Relaxed crystal structures

Sr2Pd3 (P63/mmc), relaxed in r2SCAN:
{"group": "P6_3/mmc", "cell": {"a": 5.477, "c": 9.045}, "sites": [["Sr", "4f", "1/3", "2/3", 0.0657], ["Pd", "6h", 0.8344, 0.6688, 0.25]]}
